Relaxed structures from a DFT study of the Rh vacancy on Rh/Si-terminated B20 RhSi(100)

They can include metastable forms and reference structures, such as a clean host or a free molecule. Learned potentials proposed many of the starting structures, and made any amorphous part.

A slab (Rh39Si40), relaxed in r2SCAN with the first 30 atoms held:
79
Lattice="4.6829 -9.3657 0 9.3657 4.6829 0 0 0 23" pbc="T T F"
Rh 5.397 -8.651 6.5
Si 6.285 -6.284 6.525
Rh 5.397 -3.968 6.5
Rh 10.08 -3.968 6.5
Si 1.602 -1.602 6.525
Si 6.285 -1.602 6.525
Si 10.967 -1.602 6.525
Rh 5.397 0.715 6.5
Rh 10.08 0.715 6.5
Si 6.285 3.081 6.525
Rh 3.968 -6.31 7.412
Rh 8.651 -6.31 7.412
Si 3.081 -3.943 7.387
Si 7.764 -3.943 7.387
Si 12.447 -3.943 7.387
Rh 3.968 -1.627 7.412
Rh 8.651 -1.627 7.412
Si 3.081 0.74 7.387
Si 7.764 0.74 7.387
Rh 8.651 3.056 7.412
Rh 6.31 -5.397 8.841
Rh 10.992 -5.397 8.841
Rh 1.627 -0.715 8.841
Rh 6.31 -0.715 8.841
Rh 10.992 -0.715 8.841
Si 5.423 -7.764 8.867
Si 5.423 -3.081 8.867
Si 10.105 -3.081 8.867
Si 5.423 1.602 8.867
Si 10.105 1.602 8.867
Rh 7.736 -7.728 9.736
Si 3.953 -5.415 9.676
Si 8.63 -5.42 9.684
Rh 3.053 -3.072 9.716
Rh 7.732 -3.062 9.726
Rh 12.391 -3.063 9.738
Si 3.946 -0.73 9.671
Si 8.634 -0.726 9.67
Rh 7.739 1.626 9.722
Si 8.628 3.954 9.675
Rh 5.381 -8.623 11.149
Rh 10.03 -3.973 11.189
Rh 5.414 -3.949 11.185
Si 1.609 -1.575 11.199
Si 6.283 -1.574 11.211
Si 10.951 -1.59 11.205
Rh 5.412 0.767 11.167
Rh 10.087 0.756 11.178
Si 6.291 3.113 11.207
Si 6.304 -6.286 11.254
Rh 3.963 -6.262 12.011
Si 3.08 -3.95 12.035
Rh 3.967 -1.622 11.982
Rh 8.626 -1.562 12.004
Si 3.079 0.752 12.044
Rh 8.67 3.107 12.031
Si 7.737 -3.91 12.059
Si 12.454 -3.917 12.071
Si 7.778 0.771 12.052
Rh 8.651 -6.363 12.161
Rh 6.322 -5.423 13.522
Rh 10.986 -5.351 13.498
Rh 10.937 -0.724 13.473
Rh 1.702 -0.598 13.476
Rh 6.22 -0.647 13.51
Si 5.593 1.677 13.504
Si 5.504 -7.714 13.577
Si 10.135 1.615 13.603
Si 5.426 -3.086 13.664
Si 10.152 -3.035 13.655
Si 8.659 -5.119 14.245
Si 3.923 -5.336 14.264
Rh 3.067 -3.11 14.271
Rh 7.769 -2.959 14.26
Rh 12.541 -3.028 14.294
Si 3.95 -0.887 14.289
Si 8.593 -0.615 14.264
Rh 7.848 1.665 14.298
Si 8.662 4.064 14.271

A slab (Rh39Si40), relaxed in r2SCAN with the first 30 atoms held:
79
Lattice="4.6829 -9.3657 0 9.3657 4.6829 0 0 0 23" pbc="T T F"
Rh 5.397 -8.651 6.5
Si 6.285 -6.284 6.525
Rh 5.397 -3.968 6.5
Rh 10.08 -3.968 6.5
Si 1.602 -1.602 6.525
Si 6.285 -1.602 6.525
Si 10.967 -1.602 6.525
Rh 5.397 0.715 6.5
Rh 10.08 0.715 6.5
Si 6.285 3.081 6.525
Rh 3.968 -6.31 7.412
Rh 8.651 -6.31 7.412
Si 3.081 -3.943 7.387
Si 7.764 -3.943 7.387
Si 12.447 -3.943 7.387
Rh 3.968 -1.627 7.412
Rh 8.651 -1.627 7.412
Si 3.081 0.74 7.387
Si 7.764 0.74 7.387
Rh 8.651 3.056 7.412
Rh 6.31 -5.397 8.841
Rh 10.992 -5.397 8.841
Rh 1.627 -0.715 8.841
Rh 6.31 -0.715 8.841
Rh 10.992 -0.715 8.841
Si 5.423 -7.764 8.867
Si 5.423 -3.081 8.867
Si 10.105 -3.081 8.867
Si 5.423 1.602 8.867
Si 10.105 1.602 8.867
Rh 7.732 -7.745 9.714
Si 3.96 -5.427 9.7
Si 8.624 -5.41 9.672
Rh 3.063 -3.075 9.736
Rh 7.707 -3.068 9.731
Rh 12.416 -3.049 9.749
Si 3.952 -0.731 9.671
Si 8.631 -0.738 9.677
Rh 7.738 1.613 9.718
Si 8.634 3.957 9.68
Rh 5.414 -8.625 11.181
Si 6.322 -6.226 11.248
Rh 5.419 -3.977 11.216
Rh 10.055 -3.95 11.163
Si 1.612 -1.587 11.204
Si 6.287 -1.567 11.195
Si 10.949 -1.6 11.192
Rh 10.09 0.742 11.175
Rh 5.387 0.765 11.172
Si 6.289 3.099 11.198
Rh 8.613 -6.266 12.033
Si 12.451 -3.933 12.05
Rh 3.971 -1.587 11.995
Rh 8.625 -1.594 11.996
Si 3.067 0.759 12.047
Si 7.767 0.765 12.045
Rh 8.658 3.092 12.002
Rh 4.048 -6.282 12.108
Si 3.111 -3.974 12.064
Si 7.701 -3.984 12.093
Rh 10.948 -5.387 13.459
Si 5.502 -3.031 13.541
Rh 1.602 -0.755 13.498
Rh 6.274 -0.674 13.469
Rh 10.905 -0.748 13.455
Si 10.12 -3.109 13.591
Si 5.443 1.637 13.62
Si 10.162 1.591 13.607
Si 5.438 -7.844 13.668
Si 8.535 -5.31 14.213
Si 3.928 -0.66 14.246
Si 8.58 -0.61 14.243
Rh 7.768 -7.747 14.255
Si 3.741 -5.397 14.325
Rh 3.177 -3.119 14.27
Rh 12.461 -3.055 14.294
Rh 7.78 -3.036 14.261
Rh 7.822 1.661 14.271
Si 8.592 4.028 14.251

A slab (Rh39Si40), relaxed in r2SCAN with the first 30 atoms held:
79
Lattice="4.6829 -9.3657 0 9.3657 4.6829 0 0 0 23" pbc="T T F"
Rh 5.397 -8.651 6.5
Si 6.285 -6.284 6.525
Rh 5.397 -3.968 6.5
Rh 10.08 -3.968 6.5
Si 1.602 -1.602 6.525
Si 6.285 -1.602 6.525
Si 10.967 -1.602 6.525
Rh 5.397 0.715 6.5
Rh 10.08 0.715 6.5
Si 6.285 3.081 6.525
Rh 3.968 -6.31 7.412
Rh 8.651 -6.31 7.412
Si 3.081 -3.943 7.387
Si 7.764 -3.943 7.387
Si 12.447 -3.943 7.387
Rh 3.968 -1.627 7.412
Rh 8.651 -1.627 7.412
Si 3.081 0.74 7.387
Si 7.764 0.74 7.387
Rh 8.651 3.056 7.412
Rh 6.31 -5.397 8.841
Rh 10.992 -5.397 8.841
Rh 1.627 -0.715 8.841
Rh 6.31 -0.715 8.841
Rh 10.992 -0.715 8.841
Si 5.423 -7.764 8.867
Si 5.423 -3.081 8.867
Si 10.105 -3.081 8.867
Si 5.423 1.602 8.867
Si 10.105 1.602 8.867
Si 3.947 -5.414 9.667
Si 8.616 -5.421 9.687
Rh 3.066 -3.065 9.71
Rh 12.38 -3.092 9.729
Rh 7.714 -3.043 9.722
Si 3.948 -0.711 9.67
Si 8.636 -0.732 9.674
Rh 7.731 1.619 9.738
Si 8.634 3.946 9.698
Rh 7.735 -7.7 9.754
Rh 5.405 -8.642 11.13
Rh 5.45 -3.96 11.195
Rh 9.971 -4.027 11.167
Si 1.647 -1.568 11.204
Si 10.942 -1.636 11.189
Si 6.295 -1.543 11.213
Rh 10.118 0.716 11.159
Rh 5.356 0.803 11.204
Si 6.25 3.093 11.22
Si 6.285 -6.252 11.278
Rh 3.953 -6.281 11.935
Si 3.107 -3.996 11.991
Rh 3.957 -1.6 11.978
Rh 8.645 -1.577 12.002
Si 7.799 0.758 12.041
Rh 8.768 3.036 12.014
Si 7.742 -3.912 12.09
Si 12.549 -3.945 12.072
Si 2.975 0.788 12.113
Rh 8.522 -6.321 12.326
Rh 11.109 -5.317 13.398
Rh 10.991 -0.811 13.448
Si 5.512 -3.019 13.543
Rh 6.265 -0.626 13.499
Si 5.612 1.743 13.518
Rh 1.776 -0.707 13.618
Si 10.211 1.523 13.632
Rh 6.071 -7.001 13.678
Si 10.195 -3.117 13.764
Si 4.061 -5.49 14.163
Rh 3.219 -3.272 14.224
Si 8.66 -0.639 14.249
Si 7.506 -5.3 14.266
Rh 12.68 -3.088 14.299
Rh 7.759 -3 14.27
Si 4.038 -1.002 14.324
Rh 7.873 1.615 14.296
Si 8.639 3.873 14.25
Si 5.43 -8.576 15.196

A slab (Rh39Si40), relaxed in r2SCAN with the first 30 atoms held:
79
Lattice="4.6829 -9.3657 0 9.3657 4.6829 0 0 0 23" pbc="T T F"
Rh 5.397 -8.651 6.5
Si 6.285 -6.284 6.525
Rh 5.397 -3.968 6.5
Rh 10.08 -3.968 6.5
Si 1.602 -1.602 6.525
Si 6.285 -1.602 6.525
Si 10.967 -1.602 6.525
Rh 5.397 0.715 6.5
Rh 10.08 0.715 6.5
Si 6.285 3.081 6.525
Rh 3.968 -6.31 7.412
Rh 8.651 -6.31 7.412
Si 3.081 -3.943 7.387
Si 7.764 -3.943 7.387
Si 12.447 -3.943 7.387
Rh 3.968 -1.627 7.412
Rh 8.651 -1.627 7.412
Si 3.081 0.74 7.387
Si 7.764 0.74 7.387
Rh 8.651 3.056 7.412
Rh 6.31 -5.397 8.841
Rh 10.992 -5.397 8.841
Rh 1.627 -0.715 8.841
Rh 6.31 -0.715 8.841
Rh 10.992 -0.715 8.841
Si 5.423 -7.764 8.867
Si 5.423 -3.081 8.867
Si 10.105 -3.081 8.867
Si 5.423 1.602 8.867
Si 10.105 1.602 8.867
Rh 7.73 -7.727 9.706
Si 3.958 -5.411 9.688
Si 8.629 -5.409 9.682
Rh 3.054 -3.071 9.72
Rh 7.73 -3.063 9.732
Rh 12.385 -3.046 9.742
Si 3.952 -0.736 9.67
Si 8.632 -0.724 9.676
Rh 7.724 1.623 9.722
Si 8.62 3.952 9.676
Rh 5.358 -8.642 11.1
Rh 10.053 -3.958 11.203
Rh 5.416 -3.935 11.203
Si 1.596 -1.575 11.225
Si 6.277 -1.562 11.232
Si 10.954 -1.579 11.207
Rh 5.38 0.752 11.163
Rh 10.073 0.763 11.168
Si 6.273 3.1 11.219
Si 6.257 -6.305 11.259
Si 3.006 0.692 11.92
Rh 3.977 -6.263 12.015
Si 3.08 -3.954 12.045
Rh 3.951 -1.62 11.996
Rh 8.62 -1.551 12.004
Rh 8.657 3.094 12.02
Rh 8.639 -6.35 12.067
Si 7.76 -3.906 12.076
Si 12.502 -3.906 12.096
Si 7.735 0.784 12.058
Rh 6.409 -5.393 13.503
Rh 10.952 -5.402 13.493
Rh 10.936 -0.689 13.453
Rh 1.719 -0.622 13.518
Rh 6.21 -0.645 13.538
Si 5.467 -3.088 13.697
Si 10.208 -3.039 13.651
Si 10.127 1.664 13.651
Si 5.348 1.659 13.818
Si 7.526 -7.554 14.109
Si 3.971 -5.362 14.221
Si 8.6 -0.565 14.233
Si 8.664 4.08 14.226
Si 8.712 -5.136 14.283
Rh 3.102 -3.125 14.289
Rh 12.456 -3.045 14.264
Rh 7.847 -2.936 14.291
Si 3.966 -0.91 14.296
Rh 7.8 1.671 14.264

A slab (Rh39Si40), relaxed in r2SCAN with the first 30 atoms held:
79
Lattice="4.6829 -9.3657 0 9.3657 4.6829 0 0 0 23" pbc="T T F"
Rh 5.397 -8.651 6.5
Si 6.285 -6.284 6.525
Rh 5.397 -3.968 6.5
Rh 10.08 -3.968 6.5
Si 1.602 -1.602 6.525
Si 6.285 -1.602 6.525
Si 10.967 -1.602 6.525
Rh 5.397 0.715 6.5
Rh 10.08 0.715 6.5
Si 6.285 3.081 6.525
Rh 3.968 -6.31 7.412
Rh 8.651 -6.31 7.412
Si 3.081 -3.943 7.387
Si 7.764 -3.943 7.387
Si 12.447 -3.943 7.387
Rh 3.968 -1.627 7.412
Rh 8.651 -1.627 7.412
Si 3.081 0.74 7.387
Si 7.764 0.74 7.387
Rh 8.651 3.056 7.412
Rh 6.31 -5.397 8.841
Rh 10.992 -5.397 8.841
Rh 1.627 -0.715 8.841
Rh 6.31 -0.715 8.841
Rh 10.992 -0.715 8.841
Si 5.423 -7.764 8.867
Si 5.423 -3.081 8.867
Si 10.105 -3.081 8.867
Si 5.423 1.602 8.867
Si 10.105 1.602 8.867
Rh 7.716 -7.739 9.714
Si 3.949 -5.435 9.69
Si 8.628 -5.424 9.687
Rh 3.047 -3.074 9.705
Rh 7.737 -3.074 9.728
Si 3.958 -0.728 9.651
Si 8.634 -0.722 9.676
Si 8.629 3.958 9.703
Rh 12.401 -3.062 9.752
Rh 7.732 1.656 9.756
Rh 5.399 -8.651 11.144
Rh 5.362 -3.946 11.144
Rh 10.069 -3.956 11.203
Si 1.616 -1.557 11.187
Si 6.286 -1.593 11.178
Si 10.965 -1.592 11.216
Rh 5.378 0.753 11.161
Rh 10.067 0.752 11.168
Si 6.265 3.105 11.226
Si 6.251 -6.296 11.27
Si 3.014 0.625 11.947
Rh 3.966 -6.286 12.038
Rh 8.597 -6.318 12.045
Si 3.056 -3.927 12.039
Rh 3.952 -1.621 11.965
Rh 8.637 -1.585 12.005
Si 7.749 0.761 12.042
Si 7.741 -3.934 12.05
Si 12.505 -3.938 12.126
Rh 8.735 3.102 12.124
Rh 6.244 -0.709 13.442
Rh 10.855 -5.436 13.5
Rh 6.258 -5.29 13.479
Rh 10.957 -0.67 13.47
Si 10.128 -3.07 13.642
Si 5.284 1.583 13.639
Si 5.342 -3.074 13.662
Si 9.969 1.497 13.701
Rh 2.817 1.322 14.09
Si 3.911 -5.296 14.216
Si 8.544 -5.291 14.248
Rh 2.909 -2.847 14.233
Si 3.999 -0.685 14.199
Rh 12.362 -3.067 14.272
Rh 7.798 -3.011 14.266
Si 1.48 -0.745 14.292
Si 8.562 -0.656 14.26
Rh 7.679 1.606 14.261
Si 8.413 4.002 14.398

A slab (Rh39Si40), relaxed in r2SCAN with the first 30 atoms held:
79
Lattice="4.6829 -9.3657 0 9.3657 4.6829 0 0 0 23" pbc="T T F"
Rh 5.397 -8.651 6.5
Si 6.285 -6.284 6.525
Rh 5.397 -3.968 6.5
Rh 10.08 -3.968 6.5
Si 1.602 -1.602 6.525
Si 6.285 -1.602 6.525
Si 10.967 -1.602 6.525
Rh 5.397 0.715 6.5
Rh 10.08 0.715 6.5
Si 6.285 3.081 6.525
Rh 3.968 -6.31 7.412
Rh 8.651 -6.31 7.412
Si 3.081 -3.943 7.387
Si 7.764 -3.943 7.387
Si 12.447 -3.943 7.387
Rh 3.968 -1.627 7.412
Rh 8.651 -1.627 7.412
Si 3.081 0.74 7.387
Si 7.764 0.74 7.387
Rh 8.651 3.056 7.412
Rh 6.31 -5.397 8.841
Rh 10.992 -5.397 8.841
Rh 1.627 -0.715 8.841
Rh 6.31 -0.715 8.841
Rh 10.992 -0.715 8.841
Si 5.423 -7.764 8.867
Si 5.423 -3.081 8.867
Si 10.105 -3.081 8.867
Si 5.423 1.602 8.867
Si 10.105 1.602 8.867
Rh 7.741 -7.718 9.73
Si 3.953 -5.422 9.689
Si 8.627 -5.424 9.697
Rh 3.04 -3.067 9.719
Rh 7.728 -3.068 9.722
Si 3.94 -0.725 9.682
Si 8.623 -0.74 9.668
Rh 7.726 1.627 9.726
Si 8.628 3.951 9.685
Rh 12.385 -3.056 9.76
Rh 5.366 -8.609 11.12
Rh 5.398 -3.927 11.146
Rh 10.065 0.722 11.139
Rh 10.023 -3.979 11.197
Si 1.589 -1.563 11.19
Si 6.263 -1.567 11.21
Si 10.946 -1.62 11.19
Rh 5.386 0.763 11.167
Si 6.284 3.118 11.22
Si 6.287 -6.289 11.298
Rh 3.995 -6.26 12.023
Si 3.096 -3.945 12.038
Rh 3.953 -1.631 11.992
Rh 8.609 -1.581 12.002
Si 7.743 0.76 12.047
Rh 8.658 3.09 12.028
Si 7.729 -3.9 12.062
Si 12.527 -3.904 12.119
Si 2.997 0.802 12.08
Rh 8.648 -6.371 12.184
Rh 1.664 -0.684 13.429
Rh 10.954 -0.741 13.413
Si 10.081 1.484 13.439
Rh 10.984 -5.368 13.506
Rh 6.312 -5.245 13.496
Rh 6.234 -0.665 13.511
Si 5.605 1.661 13.511
Si 10.19 -3.056 13.709
Si 5.382 -3.05 13.753
Si 3.933 -5.301 14.226
Si 8.663 -5.112 14.233
Rh 2.985 -3.055 14.311
Rh 12.466 -3.03 14.275
Rh 7.813 -2.939 14.308
Si 3.924 -0.834 14.26
Si 8.612 -0.645 14.278
Rh 7.897 1.626 14.343
Si 8.658 4.102 14.313
Si 10.186 2.627 15.535

A slab (Rh39Si40), relaxed in r2SCAN with the first 30 atoms held:
79
Lattice="4.6829 -9.3657 0 9.3657 4.6829 0 0 0 23" pbc="T T F"
Rh 5.397 -8.651 6.5
Si 6.285 -6.284 6.525
Rh 5.397 -3.968 6.5
Rh 10.08 -3.968 6.5
Si 1.602 -1.602 6.525
Si 6.285 -1.602 6.525
Si 10.967 -1.602 6.525
Rh 5.397 0.715 6.5
Rh 10.08 0.715 6.5
Si 6.285 3.081 6.525
Rh 3.968 -6.31 7.412
Rh 8.651 -6.31 7.412
Si 3.081 -3.943 7.387
Si 7.764 -3.943 7.387
Si 12.447 -3.943 7.387
Rh 3.968 -1.627 7.412
Rh 8.651 -1.627 7.412
Si 3.081 0.74 7.387
Si 7.764 0.74 7.387
Rh 8.651 3.056 7.412
Rh 6.31 -5.397 8.841
Rh 10.992 -5.397 8.841
Rh 1.627 -0.715 8.841
Rh 6.31 -0.715 8.841
Rh 10.992 -0.715 8.841
Si 5.423 -7.764 8.867
Si 5.423 -3.081 8.867
Si 10.105 -3.081 8.867
Si 5.423 1.602 8.867
Si 10.105 1.602 8.867
Rh 7.731 -7.721 9.732
Si 3.959 -5.421 9.687
Si 8.623 -5.431 9.695
Rh 3.046 -3.051 9.727
Rh 7.73 -3.066 9.721
Si 3.934 -0.73 9.695
Si 8.631 -0.733 9.668
Rh 7.729 1.615 9.713
Si 8.626 3.954 9.674
Rh 12.392 -3.056 9.757
Rh 5.372 -8.632 11.131
Rh 10.016 -3.987 11.188
Rh 5.395 -3.916 11.153
Si 1.592 -1.577 11.198
Si 6.265 -1.576 11.209
Si 10.956 -1.605 11.193
Rh 5.373 0.741 11.156
Rh 10.084 0.748 11.155
Si 6.271 3.102 11.197
Si 6.286 -6.304 11.301
Rh 3.996 -6.271 12.014
Si 3.079 -3.967 12.001
Rh 8.643 -1.575 11.991
Si 7.774 0.768 12.027
Rh 8.642 3.093 11.993
Si 7.733 -3.888 12.057
Si 12.508 -3.904 12.101
Rh 3.946 -1.62 12.068
Si 2.984 0.755 12.082
Rh 8.642 -6.4 12.179
Rh 10.966 -0.714 13.432
Rh 10.968 -5.367 13.477
Rh 6.334 -5.257 13.491
Rh 1.607 -0.72 13.493
Rh 6.287 -0.648 13.472
Si 5.574 1.661 13.505
Si 10.114 1.574 13.569
Si 5.445 -3.052 13.721
Si 10.201 -3.04 13.684
Si 3.962 -5.342 14.222
Si 8.669 -5.104 14.218
Si 8.632 -0.598 14.246
Si 8.65 4.073 14.229
Rh 3.046 -3.1 14.287
Rh 12.47 -3.051 14.272
Rh 7.839 -2.922 14.296
Rh 7.845 1.674 14.271
Si 4.084 -0.781 14.378
Si 2.316 -1.282 15.749
